Relaxed surfaces of P9Al7Zn2Na2 (R3m)

Miller indices refer to the conventional cell with roughly a = 3.9 Å, c = 90.5 Å. A slab's termination, or an adsorbate's site, needn't be the most stable one. Unless it was free, the lattice is the bulk crystal's, which may come from another functional.

A (0001) slab (7 Al, 2 Na, 9 P and 2 Zn atoms), relaxed in r2SCAN+rVV10 with the first 13 atoms held:
20
Lattice="3.9046 0 0 -1.9523 3.3815 0 0 0 42.8334" pbc="T T F"
P 0 2.254 12.42
Al 0 0 13.164
P 0 0 15.553
Al 1.952 1.127 16.339
P 1.952 1.127 18.745
Zn 0 0 18.758
Na 0 2.254 20.939
P 0 0 22.738
Al 1.952 1.127 23.566
P 1.952 1.127 25.949
Al 0 2.254 26.694
P 0 2.254 29.083
Al 0 0 29.829
Na 0 0 7.4
P 1.952 1.127 9.199
Al 0 2.254 10.049
P 0 0 32.203
Al 1.952 1.127 33.012
P 1.952 1.127 35.401
Zn 0 0 35.6

A (1 1 -2 12) slab (42 Al, 12 Na, 54 P and 12 Zn atoms), relaxed in r2SCAN+rVV10 with the first 49 atoms held:
120
Lattice="6.763 0 0 2.2543 31.1874 0 0 0 27.4468" pbc="T T F"
Al 3.381 1.517 11.478
P 2.254 25.314 11.583
P 5.636 17.868 11.674
Al 6.763 26.115 11.79
Al 3.381 18.629 11.871
P 6.763 11.31 11.994
P 3.381 3.846 12.08
Zn 5.636 3.86 12.084
Al 4.509 12.031 12.181
P 6.763 28.422 12.387
P 3.381 20.958 12.473
Zn 5.636 20.972 12.476
Na 1.127 5.971 12.63
Al 4.509 29.142 12.573
P 4.509 14.345 12.779
Al 2.254 15.067 12.966
Na 7.89 23.083 13.022
P 5.636 7.713 13.08
P 2.254 0.267 13.171
Al 3.381 8.514 13.287
Al 6.763 1.028 13.368
P 5.636 24.825 13.473
P 2.254 17.379 13.564
Al 3.381 25.626 13.68
Al 6.763 18.14 13.761
P 3.381 10.821 13.884
Zn 2.254 3.371 13.974
P 6.763 3.358 13.97
Al 1.127 11.543 14.071
P 3.381 27.933 14.277
Zn 2.254 20.483 14.366
P 6.763 20.47 14.363
Na 4.509 5.482 14.52
Al 7.89 28.653 14.463
P 1.127 13.856 14.669
Al 5.636 14.578 14.856
Na 4.509 22.594 14.912
P 2.254 7.224 14.97
P 7.89 30.966 15.061
Al 6.763 8.025 15.178
Al 3.381 0.54 15.258
P 2.254 24.336 15.363
P 5.636 16.891 15.454
Al 6.763 25.137 15.57
Al 3.381 17.652 15.651
P 6.763 10.332 15.774
P 3.381 2.869 15.86
Zn 5.636 2.882 15.864
Al 4.509 11.054 15.961
P 2.214 9.14 7.457
P 2.246 26.289 7.805
P 6.841 12.422 8.14
Al 7.08 10.08 8.231
Na 0.888 6.91 8.542
P 6.878 29.551 8.507
Al 7.108 27.198 8.589
P 4.622 15.435 8.9
Na 7.683 24.066 8.905
Al 4.808 13.082 8.951
P 2.281 1.382 9.346
P 5.573 8.693 9.348
Al 4.857 30.204 9.333
Al 3.301 9.43 9.451
Al 2.604 16.145 9.7
P 2.342 18.507 9.709
P 5.6 25.836 9.738
Al 3.328 26.564 9.798
Al 6.863 1.944 9.913
P 6.544 4.221 9.904
P 3.334 11.763 10.15
Al 1.096 12.534 10.243
Zn 1.98 3.812 10.303
Al 6.937 19.109 10.254
P 6.551 21.374 10.284
P 3.361 28.896 10.525
Na 4.471 6.459 10.607
Al 7.863 29.597 10.627
Zn 1.978 21.037 10.719
P 1.102 14.854 10.913
Al 5.598 15.559 11.031
Na 4.499 23.606 10.991
P 2.238 8.178 11.238
P 5.575 0.679 11.344
Al 6.748 8.982 11.383
P 6.748 27.452 16.166
P 3.362 19.979 16.347
Zn 5.651 19.97 16.307
Na 1.1 5.048 16.399
Al 4.48 28.152 16.369
P 4.5 13.378 16.547
Al 3.729 7.943 16.617
Al 2.226 14.055 16.768
Na 7.87 22.146 16.807
P 5.659 6.735 16.865
P 4.449 30.467 16.904
Al 3.73 25.045 17.014
Al 6.733 0.098 17.145
P 2.196 16.376 17.286
P 5.663 23.847 17.261
Al 1.488 10.906 17.445
Al 6.734 17.186 17.549
P 6.852 2.433 17.802
P 3.534 9.925 17.807
Al 8.268 28.026 17.817
Zn 2.405 2.282 17.902
Al 6.026 13.918 18.207
P 6.846 19.516 18.242
P 3.528 27.024 18.218
Na 4.836 4.563 18.398
Zn 2.392 19.365 18.381
P 1.284 12.918 18.606
Al 5.8 30.869 18.746
Na 4.842 21.661 18.802
P 7.965 30.061 18.946
Al 3.537 16.754 19.147
Zn 5.45 1.528 19.327
P 5.708 15.953 19.333
Zn 5.438 18.586 19.752
P 3.281 1.624 19.943
P 3.274 18.666 20.394

A (11-29) slab (42 Al, 12 Na, 54 P and 12 Zn atoms), relaxed in r2SCAN+rVV10 with the first 47 atoms held:
120
Lattice="6.763 0 0 -1.1272 30.7567 0 0 0 27.4782" pbc="T T F"
Na 1.127 11.135 11.56
P 2.254 22.58 11.791
P 4.509 2.401 11.855
P 5.636 12.902 11.903
Al 0 23.351 11.941
Al 2.254 3.131 11.996
Al 3.381 13.714 12.06
P 0 25.713 12.399
Zn 2.254 25.727 12.402
P 2.254 5.476 12.451
P 3.381 16.054 12.514
Al 0 6.248 12.601
Al 1.127 16.785 12.656
Na 4.509 27.867 12.817
P 0 8.609 13.059
Zn 2.254 8.623 13.061
P 1.127 19.131 13.111
P 2.254 29.634 13.16
Al 5.636 19.863 13.253
Al 0 30.446 13.317
Na 4.509 10.763 13.477
P 5.636 22.208 13.708
P 1.127 2.029 13.771
P 2.254 12.53 13.819
Al 5.636 2.759 13.913
Al 3.381 22.98 13.858
Al 0 13.342 13.977
P 3.381 25.341 14.316
Zn 5.636 25.355 14.318
P 5.636 5.104 14.368
P 0 15.682 14.431
Al 3.381 5.876 14.517
Al 4.509 16.413 14.573
Na 1.127 27.495 14.734
P 3.381 8.238 14.975
Zn 5.636 8.251 14.978
P 4.509 18.759 15.028
P 5.636 29.262 15.076
Al 2.254 19.491 15.17
Al 3.381 30.074 15.234
Na 1.127 10.392 15.393
P 2.254 21.836 15.625
P 4.509 1.657 15.688
P 5.636 12.159 15.736
Al 2.254 2.387 15.829
Al 0 22.608 15.774
Al 3.381 12.971 15.894
P 5.626 30.722 7.422
Na 0.818 11.852 7.771
P 4.63 3.273 7.913
Al 4.856 0.933 8.142
P 5.609 13.698 8.073
P 2.288 6.313 8.546
P 3.466 16.943 8.592
Na 4.293 28.589 8.648
Al 2.606 3.952 8.707
P -0.154 9.19 8.821
Al 3.689 14.63 8.802
Al 0.107 6.904 9.043
P 1.241 19.992 9.172
Zn 2.033 8.775 9.321
Al 1.058 0.363 9.404
Al 1.428 17.664 9.357
P 2.211 30.399 9.359
Na 4.503 11.503 9.542
P 5.742 23.089 9.787
Al 5.979 20.749 9.928
P 1.097 2.74 9.973
Al 5.605 3.477 10.034
P 2.198 13.268 9.973
Al -0.069 14.077 10.093
P 3.15 25.983 10.178
Al 3.586 23.73 10.313
P 5.557 5.802 10.587
P -0.042 16.419 10.634
Al 3.336 6.635 10.695
Al 4.475 17.179 10.702
Zn 5.328 25.795 10.681
Na 1.123 28.273 10.774
Zn 5.748 8.93 10.995
P 3.428 9.024 11.086
P 4.482 19.524 11.214
Al 2.217 20.242 11.299
P 5.627 29.978 11.278
Al 4.499 0.044 11.386
P 2.2 4.717 16.228
P 3.359 15.32 16.318
P -0.02 24.969 16.324
Zn 2.268 25.022 16.3
Al -0.023 5.555 16.446
Al 1.104 16.037 16.526
Na 4.51 27.189 16.662
Al 0.348 30.08 16.681
P 0.084 7.912 16.915
P 1.111 18.399 16.928
P 2.274 28.869 16.987
Zn 2.391 8.022 17.107
Al 5.603 19.082 17.119
Al 6.017 2.359 17.307
Al 0.403 12.953 17.322
P 5.573 21.432 17.482
Na 4.607 10.218 17.645
P 2.309 11.775 17.606
P 1.285 1.369 17.744
Al 3.353 22.268 17.695
Al 3.568 5.287 18.018
Al 4.851 15.959 17.965
P 3.464 24.635 18.248
P 5.711 4.438 18.301
P 0.131 15.008 18.402
Zn 5.773 24.483 18.391
Zn 5.4 7.266 18.499
Al 2.635 19.027 18.561
Na 1.494 26.848 18.73
P 4.654 18.047 19.007
P 3.254 7.273 19.127
Al 0.157 21.918 19.314
P 2.33 21.139 19.547
Zn 2.053 23.796 19.809
P -0.111 23.9 20.443

A (11-26) slab (42 Al, 12 Na, 54 P and 12 Zn atoms), relaxed in r2SCAN+rVV10 with the first 43 atoms held:
120
Lattice="6.763 0 0 2.2543 30.4453 0 0 0 26.3586" pbc="T T F"
P 3.381 25.225 11.202
Zn 5.636 25.239 11.204
Na 4.509 10.623 11.282
P 2.254 12.408 11.513
Na 7.89 27.401 11.483
Al 6.763 13.229 11.619
P 5.636 29.186 11.714
Al 3.381 30.006 11.82
P 6.763 15.592 11.925
Al 4.509 16.331 12.02
P 1.127 1.924 12.126
Al 5.636 2.662 12.221
P 4.509 18.701 12.327
Al 2.254 19.44 12.423
P 5.636 5.031 12.528
Al 3.381 5.811 12.629
P 2.254 21.809 12.729
Al 6.763 22.589 12.83
P 3.381 8.197 12.937
Zn 5.636 8.21 12.939
Zn 2.254 24.988 13.14
P 6.763 24.975 13.138
Na 1.127 10.373 13.219
P 5.636 12.158 13.449
Na 4.509 27.151 13.42
Al 3.381 12.978 13.555
P 2.254 28.935 13.65
Al 6.763 29.756 13.757
P 3.381 15.341 13.861
Al 7.89 16.08 13.957
P 4.509 1.674 14.062
Al 2.254 2.412 14.158
P 7.89 18.45 14.263
Al 5.636 19.19 14.359
P 2.254 4.781 14.464
Al 6.763 5.56 14.565
P 5.636 21.559 14.665
Al 3.381 22.338 14.766
P 6.763 7.946 14.873
Zn 2.254 7.96 14.875
P 3.381 24.724 15.074
Zn 5.636 24.738 15.076
Na 4.509 10.122 15.155
Na 4.214 11.135 7.45
P 2.221 12.963 7.634
Na 7.578 27.868 7.671
P 5.613 29.729 7.83
P 6.843 16.231 7.947
P 1.242 2.555 8.135
Al 7.065 13.94 8.306
P 4.614 19.309 8.327
Al 1.438 0.257 8.496
P 5.68 5.636 8.559
P 3.221 8.525 8.663
Al 4.801 16.996 8.663
P 2.27 22.427 8.763
Al 5.98 3.315 8.876
Al 3.503 6.264 9.037
P 6.544 25.319 8.976
Al 2.59 20.097 9.051
Zn 5.4 8.204 9.215
Na 1.127 10.885 9.244
Al 6.856 23.058 9.274
Zn 1.971 24.992 9.462
Na 4.503 27.655 9.453
P 5.578 12.649 9.562
Al 3.308 13.468 9.631
P 2.2 29.425 9.758
Al 6.693 30.24 9.828
P 3.338 15.835 10.021
Al 7.853 16.595 10.044
P 4.481 2.171 10.212
Al 2.219 2.899 10.253
P 7.857 18.965 10.407
Al 5.585 19.666 10.446
P 2.181 5.247 10.632
Al 6.716 6.081 10.699
P 5.544 22.007 10.845
Zn 2.375 8.42 10.86
P 6.816 8.481 10.943
Al 3.32 22.836 10.894
P 2.239 11.88 15.383
Na 7.927 26.879 15.421
Al 6.729 12.653 15.537
P 5.629 28.653 15.585
Al 3.357 29.441 15.74
P 6.741 15.049 15.757
Al 4.5 15.816 15.932
P 1.117 1.393 15.965
Al 5.627 2.145 16.127
P 4.494 18.193 16.173
P 5.577 4.501 16.333
Al 2.231 18.913 16.334
Al 3.359 5.349 16.515
P 2.196 21.273 16.536
Al 6.739 22.12 16.72
P 3.463 7.729 16.825
Al 3.767 12.779 16.923
Zn 5.767 7.893 17.02
P 6.841 24.499 17.033
Al 7.151 29.562 17.128
Zn 2.387 24.621 17.223
P 5.653 11.575 17.307
Al 1.458 15.836 17.357
Al 2.618 2.192 17.55
Na 1.246 10.097 17.477
P 2.286 28.383 17.524
Na 4.611 26.859 17.674
Al 6.001 18.957 17.771
P 3.503 14.899 17.855
P 4.645 1.236 18.063
Al 6.936 5.185 18.09
P 8.02 17.979 18.259
Al 3.563 21.945 18.294
P 2.312 4.341 18.415
Zn 2.015 7.162 18.442
P 5.705 21.11 18.624
Zn 5.404 23.931 18.66
P 6.632 7.238 19.07
P 3.255 23.995 19.278

A (1 1 -2 12) slab (42 Al, 12 Na, 54 P and 12 Zn atoms), relaxed in r2SCAN+rVV10 with the first 45 atoms held:
120
Lattice="6.763 0 0 2.2543 31.1874 0 0 0 26.4967" pbc="T T F"
Al 5.636 0.399 11.133
Na 4.509 8.415 11.19
P 7.89 16.789 11.34
Al 5.636 17.511 11.526
P 2.254 10.157 11.641
Na 4.509 25.527 11.583
P 5.636 2.712 11.732
Al 6.763 10.958 11.848
Al 3.381 3.473 11.929
P 2.254 27.269 12.034
P 5.636 19.824 12.124
Al 6.763 28.07 12.241
Al 3.381 20.585 12.321
P 6.763 13.265 12.445
P 3.381 5.802 12.531
Zn 5.636 5.815 12.534
Al 4.509 13.987 12.631
P 6.763 30.377 12.837
P 3.381 22.914 12.924
Zn 5.636 22.927 12.927
Al 4.509 31.097 13.024
Na 1.127 7.926 13.08
P 4.509 16.3 13.23
Al 2.254 17.022 13.416
P 5.636 9.669 13.531
Na 7.89 25.038 13.473
P 2.254 2.223 13.622
Al 3.381 10.469 13.738
Al 6.763 2.984 13.819
P 5.636 26.78 13.924
P 2.254 19.335 14.015
Al 3.381 27.581 14.131
Al 6.763 20.096 14.211
P 3.381 12.777 14.335
Zn 2.254 5.326 14.424
P 6.763 5.313 14.421
Al 1.127 13.498 14.521
P 3.381 29.888 14.728
Zn 2.254 22.438 14.817
P 6.763 22.425 14.814
Al 7.89 30.608 14.914
Na 4.509 7.437 14.97
P 7.89 15.811 15.12
Al 5.636 16.533 15.306
Na 4.509 24.549 15.363
Na 4.193 9.273 7.476
P 5.743 4.007 7.849
P 2.254 11.164 7.868
Na 4.216 26.39 7.852
P 5.749 21.116 8.237
P 2.263 28.246 8.272
Al 3.593 4.447 8.443
P 3.213 6.74 8.45
P 6.871 14.352 8.59
Zn 5.48 6.185 8.735
Al 7.104 12.038 8.663
Al 3.601 21.571 8.826
P 3.225 23.859 8.842
P 4.678 0.262 8.966
Na 1.119 8.835 9.15
Zn 5.49 23.297 9.126
Al 7.117 29.141 9.061
P 4.703 17.35 9.343
Al 4.838 15.032 9.403
Na 7.884 25.936 9.534
Al 2.628 0.854 9.748
P 2.194 3.156 9.841
P 5.598 10.631 9.759
Al 3.33 11.421 9.901
Al 6.682 3.988 9.98
Al 2.661 17.991 10.094
P 5.612 27.718 10.148
P 2.206 20.28 10.227
Al 3.352 28.524 10.29
Al 6.684 21.097 10.368
Zn 2.321 6.322 10.534
P 6.792 6.366 10.635
P 3.355 13.714 10.6
Al 1.119 14.492 10.697
Zn 2.326 23.44 10.922
P 6.798 23.468 11.028
P 3.367 30.808 10.994
P 5.582 1.706 15.492
P 2.219 9.228 15.459
Al 3.347 2.524 15.72
Al 6.689 9.872 15.666
P 5.579 18.821 15.883
P 2.296 26.498 16.031
Al 6.626 27.027 16.021
Al 3.347 19.633 16.111
P 3.453 4.851 16.349
P 6.806 12.405 16.364
Al 4.405 12.992 16.398
Zn 5.759 4.911 16.509
P 6.711 29.381 16.544
P 3.466 21.965 16.745
P 4.427 15.335 16.928
Zn 5.782 22.102 16.926
Al 4.531 30.301 16.885
Na 1.213 6.954 17.145
Al 3.8 9.807 17.063
Al 8.778 28.664 17.097
Al 0.163 2.208 17.329
P 5.689 8.618 17.317
Al 2.215 16.203 17.28
P 2.315 1.373 17.528
Al 6.407 14.54 17.636
Al 6.913 19.341 17.719
Na 8.157 24.057 17.703
P 5.822 25.574 17.669
Al 4.099 26.96 17.675
Zn 2.06 4.028 17.924
P 2.295 18.474 17.913
Al 1.753 12.824 17.991
P 3.727 11.786 18.295
Zn 2.082 21.105 18.319
P 6.644 4.146 18.51
P 3.611 28.993 18.649
P 6.665 21.278 18.906
P 1.342 14.856 19.047

A (11-29) slab (42 Al, 12 Na, 54 P and 12 Zn atoms), relaxed in r2SCAN+rVV10 with the first 47 atoms held:
120
Lattice="6.763 0 0 -1.1272 30.7567 0 0 0 27.4781" pbc="T T F"
P 3.381 23.111 11.74
Zn 5.636 23.124 11.742
P 5.636 2.874 11.791
Al 3.381 3.645 11.941
P 0 13.451 11.854
Al 4.509 14.183 11.996
Na 1.127 25.265 12.157
P 3.381 6.007 12.399
Zn 5.636 6.02 12.402
P 4.509 16.528 12.451
P 5.636 27.031 12.5
Al 2.254 17.26 12.593
Al 3.381 27.844 12.658
Na 1.127 8.161 12.817
P 2.254 19.606 13.048
P 3.381 30.183 13.111
P 5.636 9.928 13.16
Al 0 20.377 13.198
Al 2.254 0.156 13.253
Al 3.381 10.74 13.317
P 2.254 2.502 13.708
P 0 22.739 13.656
Zn 2.254 22.752 13.659
P 3.381 13.079 13.771
Al 0 3.273 13.858
Al 1.127 13.811 13.913
Na 4.509 24.893 14.074
P 0 5.635 14.316
Zn 2.254 5.649 14.318
P 1.127 16.157 14.368
P 2.254 26.66 14.417
Al 5.636 16.889 14.51
Al 0 27.472 14.574
Na 4.509 7.789 14.734
P 5.636 19.234 14.965
P 0 29.811 15.028
P 2.254 9.556 15.076
Al 3.381 20.005 15.115
Al 0 10.368 15.234
Al 4.509 30.541 15.17
P 5.636 2.13 15.625
P 3.381 22.367 15.573
Zn 5.636 22.381 15.575
P 0 12.708 15.688
Al 3.381 2.902 15.774
Al 4.509 13.439 15.83
Na 1.127 24.521 15.991
P 2.198 10.992 7.477
P 0.077 14.321 7.935
Al 0.301 12.002 8.178
P 4.606 17.364 8.512
P 5.669 27.925 8.649
Na 0.885 8.837 8.724
Al 4.803 15.034 8.701
P 2.283 20.456 9.135
P 4.607 0.329 9.184
Al 2.585 18.129 9.271
P 5.573 10.673 9.376
Al 3.304 11.422 9.447
Al 3.723 28.748 9.419
P -0.262 23.329 9.549
Al 0.131 21.08 9.732
P 2.32 3.412 9.796
Na 4.582 25.659 9.835
Al 2.589 1.04 9.959
P 3.334 13.785 9.983
Al 1.096 14.564 10.032
Zn 1.915 23.179 10.024
P -0.203 6.298 10.201
Al 0.145 4.032 10.287
Zn 1.993 5.904 10.625
P 1.096 16.902 10.565
Al 5.591 17.608 10.627
P 2.248 27.383 10.618
Al -0.017 28.178 10.649
Na 4.482 8.53 10.79
P 5.545 19.909 11.204
P -0.021 30.555 11.232
Al 5.609 0.53 11.29
P 2.234 10.271 11.291
Al 3.318 20.755 11.253
Al -0.017 11.096 11.393
P 3.362 5.269 16.332
Zn 5.651 5.272 16.287
P 4.49 15.803 16.272
P 5.609 26.266 16.355
Al 2.211 16.484 16.452
Al 3.343 27.05 16.508
Na 1.105 7.469 16.644
Al 3.726 10.383 16.678
P 2.16 18.846 16.818
P 3.363 29.417 16.931
P 5.655 9.188 16.995
Al -0.077 19.644 17.045
Al 1.101 30.142 17.105
Al 1.483 13.402 17.321
P 2.195 1.731 17.487
Zn 2.371 21.834 17.582
P 0.043 22.034 17.57
Al -0.029 2.562 17.695
P 3.527 12.434 17.743
Al 6.01 16.456 17.897
Na 4.471 24.162 17.895
Al 0.328 27.078 17.951
P 0.083 4.929 18.248
P 2.265 25.903 18.286
Zn 2.392 4.779 18.396
P 1.269 15.481 18.366
Al 4.878 30.097 18.544
Na 4.828 7.115 18.652
Al 3.474 19.304 18.661
P 5.654 18.551 18.931
P 0.141 29.132 19.018
Zn 5.396 21.146 19.104
Al 3.54 2.218 19.317
P 5.71 1.437 19.553
P 3.22 21.345 19.717
Zn 5.426 4.108 19.803
Na 1.464 23.707 19.782
P 3.267 4.197 20.453

A (0 1 -1 26) slab (35 Al, 10 Na, 45 P and 10 Zn atoms), relaxed in r2SCAN+rVV10 with the first 34 atoms held:
100
Lattice="3.9046 0 0 0 42.0776 0 0 0 26.7167" pbc="T T F"
Al 0 4.795 11.239
Na 0 11.236 11.208
Zn 0 8.102 11.307
Al 0 14.691 11.42
P 1.952 3.446 11.5
P 1.952 13.313 11.652
Al 1.952 23.111 11.738
P 0 21.791 12.027
Al 0 41.454 12.263
P 1.952 30.256 12.389
P 1.952 40.136 12.554
Al 1.952 17.721 12.789
P 0 6.522 12.915
P 0 16.401 13.079
Al 0 26.174 13.14
Na 0 32.615 13.109
Zn 0 29.481 13.208
Al 0 36.07 13.321
P 1.952 24.825 13.402
Na 1.952 8.881 13.634
P 1.952 34.692 13.553
Al 1.952 2.44 13.666
Zn 1.952 5.746 13.733
Al 1.952 12.336 13.846
P 0 1.091 13.927
P 0 10.958 14.079
Al 0 20.756 14.164
P 1.952 19.436 14.454
Al 1.952 39.099 14.689
P 0 27.901 14.816
P 0 37.78 14.98
Al 0 15.366 15.216
P 1.952 4.166 15.341
P 1.952 14.046 15.506
P 1.952 35.088 7.279
P 1.952 2.487 7.539
Na 0 37.14 7.675
Al 0 3.636 7.919
Zn 0 34.121 7.865
P 0 11.303 7.958
P 0 20.865 8.08
Na 1.952 13.348 8.429
P 1.952 29.298 8.402
Zn 1.952 10.369 8.468
Al 1.952 22 8.459
Al 0 30.549 8.735
P 1.952 39.304 8.693
P 0 5.736 8.965
Al 0 40.476 9.041
Al 1.952 7.015 9.191
P 0 15.603 9.151
Al 1.952 16.773 9.523
P 1.952 24.111 9.498
Al 1.952 1.74 9.795
Al 0 25.296 9.819
P 0 32.608 9.754
P 0 0.444 10.137
Al 0 20.082 10.332
Na 1.952 34.994 10.289
P 1.952 8.908 10.394
Al 1.952 28.599 10.633
P 1.952 18.79 10.654
Zn 1.952 31.836 10.682
P 0 27.238 11.004
Al 1.952 38.326 10.956
P 0 37.014 11.116
Na 1.952 30.567 15.177
Al 1.952 23.901 15.546
Na 0 6.788 15.717
P 0 22.543 15.803
Al 1.952 33.934 15.856
P 0 32.459 16.01
Al 0 0.156 16.062
Zn 1.952 27.743 16.081
Al 0 10.171 16.383
P 1.952 40.899 16.397
P 1.952 8.701 16.513
Zn 0 3.988 16.611
Al 1.952 18.457 16.684
P 0 17.142 16.844
Al 0 36.69 17.211
P 1.952 25.501 17.333
Al 0 30.75 17.529
Al 0 21.043 17.643
Zn 0 24.392 17.649
P 1.952 35.449 17.592
Al 1.952 13.017 17.754
P 0 1.822 17.861
P 1.952 29.507 17.927
Zn 1.952 0.708 18.034
Al 1.952 7.014 18.063
P 0 11.738 18.055
Al 1.952 39.243 18.145
P 1.952 20.124 18.417
P 0 5.783 18.47
Na 0 27.503 18.569
Al 0 15.626 18.659
P 0 38.422 18.958
Na 1.952 3.778 19.129
P 1.952 14.729 19.452

A (11-26) slab (42 Al, 12 Na, 54 P and 12 Zn atoms), relaxed in r2SCAN+rVV10 with the first 46 atoms held:
120
Lattice="6.763 0 0 2.2543 30.4453 0 0 0 26.236" pbc="T T F"
Zn 2.254 24.988 11.003
P 6.763 24.975 11.001
Na 1.127 10.373 11.081
P 5.636 12.158 11.312
Na 4.509 27.151 11.282
Al 3.381 12.978 11.418
P 2.254 28.935 11.513
Al 6.763 29.756 11.619
P 3.381 15.341 11.724
Al 7.89 16.08 11.819
P 4.509 1.674 11.925
Al 2.254 2.412 12.02
P 7.89 18.45 12.126
Al 5.636 19.19 12.221
P 2.254 4.781 12.327
Al 6.763 5.56 12.427
P 5.636 21.559 12.528
Al 3.381 22.338 12.629
P 6.763 7.946 12.736
Zn 2.254 7.96 12.738
P 3.381 24.724 12.937
Zn 5.636 24.738 12.939
Na 4.509 10.122 13.017
P 2.254 11.907 13.248
Na 7.89 26.9 13.219
Al 6.763 12.728 13.354
P 5.636 28.685 13.449
Al 3.381 29.505 13.555
P 6.763 15.091 13.66
Al 4.509 15.83 13.756
P 1.127 1.424 13.861
Al 5.636 2.161 13.956
P 4.509 18.2 14.062
Al 2.254 18.939 14.158
P 5.636 4.531 14.263
Al 3.381 5.31 14.364
P 2.254 21.308 14.464
Al 6.763 22.088 14.565
P 3.381 7.696 14.672
Zn 5.636 7.71 14.674
Zn 2.254 24.487 14.875
P 6.763 24.474 14.873
Na 1.127 9.872 14.954
P 5.636 11.657 15.184
Na 4.509 26.65 15.155
Al 3.381 12.477 15.291
P 5.668 12.779 7.406
Na 4.199 27.601 7.454
P 2.239 29.465 7.639
P 3.448 15.97 7.761
P 4.62 2.288 7.947
Al 3.726 13.661 8.126
P 7.992 19.051 8.126
Al 4.831 0.001 8.304
P 2.321 5.357 8.357
P 6.553 8.273 8.463
Al 1.415 16.723 8.476
P 5.646 22.178 8.573
Al 2.588 3.063 8.672
Na 4.575 10.633 8.753
P 3.173 25.07 8.787
Al 6.95 6.05 8.903
Al 5.975 19.834 8.852
Zn 1.934 8.27 9.07
Al 3.467 22.803 9.078
Zn 5.37 24.696 9.244
Na 7.886 27.387 9.243
P 2.248 12.366 9.41
Al 6.746 13.172 9.385
P 5.59 29.164 9.567
Al 3.323 29.984 9.627
P 6.725 15.56 9.842
Al 4.48 16.326 9.828
P 1.102 1.905 10.024
Al 5.609 2.654 10.047
P 4.478 18.708 10.213
Al 2.205 19.403 10.235
P 5.572 4.991 10.449
Al 3.333 5.829 10.453
Zn 5.74 8.237 10.643
P 2.162 21.749 10.653
Al 6.706 22.584 10.697
P 3.423 8.212 10.758
P 2.229 28.437 15.397
Al 6.716 29.201 15.537
P 3.352 14.836 15.583
Al 7.861 15.588 15.72
P 4.486 1.169 15.778
Al 2.222 1.886 15.918
P 7.87 17.96 15.984
P 2.16 4.263 16.138
Al 5.604 18.679 16.125
Al 6.697 5.092 16.306
P 5.572 21.036 16.342
Al 3.352 21.886 16.512
Zn 2.369 7.318 16.713
P 6.804 7.502 16.691
Al 7.106 12.58 16.737
Na 4.487 9.689 16.85
P 3.454 24.268 16.836
Al 3.754 29.318 16.938
Zn 5.761 24.363 17.012
P 2.283 11.416 17.134
Al 4.831 15.626 17.176
P 5.65 28.146 17.32
Al 5.996 1.931 17.357
Na 7.969 26.576 17.419
Al 2.614 18.734 17.574
P 6.876 14.684 17.676
P 1.265 1.011 17.882
Al 3.475 4.841 17.945
P 4.636 17.763 18.073
Al 6.935 21.709 18.099
P 5.657 4.109 18.246
Zn 5.401 6.715 18.286
P 2.317 20.884 18.428
Zn 2.023 23.684 18.463
Na 1.504 9.366 18.804
P 3.22 6.938 18.871
P 6.632 23.763 19.076

A (11-23) slab (42 Al, 12 Na, 54 P and 12 Zn atoms), relaxed in r2SCAN+rVV10 with the first 44 atoms held:
120
Lattice="6.763 0 0 -1.1272 30.2569 0 0 0 26.3687" pbc="T T F"
P 3.381 9.13 11.165
Zn 5.636 9.143 11.166
Na 1.127 11.319 11.306
P 5.636 13.115 11.423
Al 3.381 13.941 11.476
P 3.381 16.319 11.63
Al 1.127 17.062 11.678
P 1.127 19.447 11.832
Al 5.636 20.191 11.88
P 5.636 22.575 12.034
Al 3.381 23.359 12.085
P 3.381 25.76 12.24
Zn 5.636 25.774 12.241
Na 1.127 27.95 12.382
P 5.636 29.745 12.498
Al 4.509 0.314 12.551
P 4.509 2.692 12.705
Al 2.254 3.434 12.753
P 2.254 5.818 12.907
Al 0 6.603 12.958
P 0 9.004 13.113
Zn 2.254 9.017 13.114
Na 4.509 11.193 13.255
P 2.254 12.989 13.371
Al 0 13.815 13.424
P 0 16.193 13.578
Al 4.509 16.936 13.626
P 4.509 19.321 13.78
Al 2.254 20.065 13.828
P 2.254 22.449 13.982
Al 0 23.233 14.033
P 0 25.634 14.188
Zn 2.254 25.648 14.189
Na 4.509 27.824 14.33
P 2.254 29.619 14.446
Al 1.127 0.188 14.5
P 1.127 2.566 14.653
Al 5.636 3.308 14.701
P 5.636 5.692 14.855
Al 3.381 6.477 14.906
P 3.381 8.878 15.061
Zn 5.636 8.891 15.062
Na 1.127 11.067 15.203
P 5.636 12.863 15.319
Na 0.816 11.566 7.46
P 5.603 13.41 7.518
P 3.46 16.695 7.623
P 1.235 19.794 7.807
P 5.676 22.928 8.038
P 3.179 25.82 7.954
Al 3.685 14.436 8.124
Al 1.421 17.515 8.288
Na 1.105 28.244 8.346
Al 5.974 20.638 8.474
Al 3.503 23.604 8.489
Zn 5.353 25.647 8.518
P -1.09 30.017 8.584
P 4.634 3.062 8.681
P 2.274 6.177 8.915
P -0.216 9.079 8.94
Al 4.879 0.788 9.186
Na 4.502 11.455 9.262
Al 2.602 3.873 9.364
Al 0.1 6.843 9.385
Zn 1.974 8.79 9.44
P 2.198 13.221 9.461
Al -0.07 14.051 9.472
P -0.042 16.434 9.716
Al 4.473 17.204 9.688
P 4.478 19.586 9.9
Al 2.208 20.298 9.895
P 2.174 22.662 10.134
Al -0.056 23.507 10.125
Zn 2.368 25.817 10.147
P 0.042 25.919 10.229
Na 4.548 28.083 10.325
Al 1.094 0.409 10.546
P 2.24 29.866 10.54
P 1.109 2.81 10.779
Al 5.608 3.538 10.771
P 5.549 5.896 11.022
Al 3.324 6.729 11.011
Al 3.349 13.635 15.418
P 3.35 16.037 15.491
Al 1.107 16.83 15.612
P 1.083 19.215 15.697
Al 5.598 20 15.826
Na 0.927 27.737 15.827
P 5.619 22.405 15.953
Al 3.331 23.197 16.085
P 3.328 25.603 16.25
Zn 5.643 25.558 16.265
P 5.602 29.422 16.389
Al 3.346 30.151 16.48
P 4.511 2.306 16.591
Al 2.272 3.116 16.681
P 2.231 5.487 16.75
Al 0.392 13.869 16.801
Al 0.003 6.34 16.883
P 0.103 8.74 17.015
Al 4.83 16.955 17.026
Zn 2.408 8.953 17.218
P 2.266 12.664 17.254
Al 2.57 20.097 17.253
Na 4.645 11.285 17.518
P 0.11 16.038 17.593
Al 0.371 23.278 17.573
P 4.602 19.145 17.779
Al 1.483 0.067 17.894
Zn 1.887 26.508 17.922
P 2.386 22.269 18.035
Al 6.035 3.207 18.108
P 2.205 28.954 18.24
P -0.084 25.403 18.347
Al 3.631 6.272 18.438
Na 4.796 27.559 18.534
Zn 5.384 8.416 18.643
P 1.313 2.256 18.668
P 5.751 5.403 18.827
P 3.267 8.376 19.302
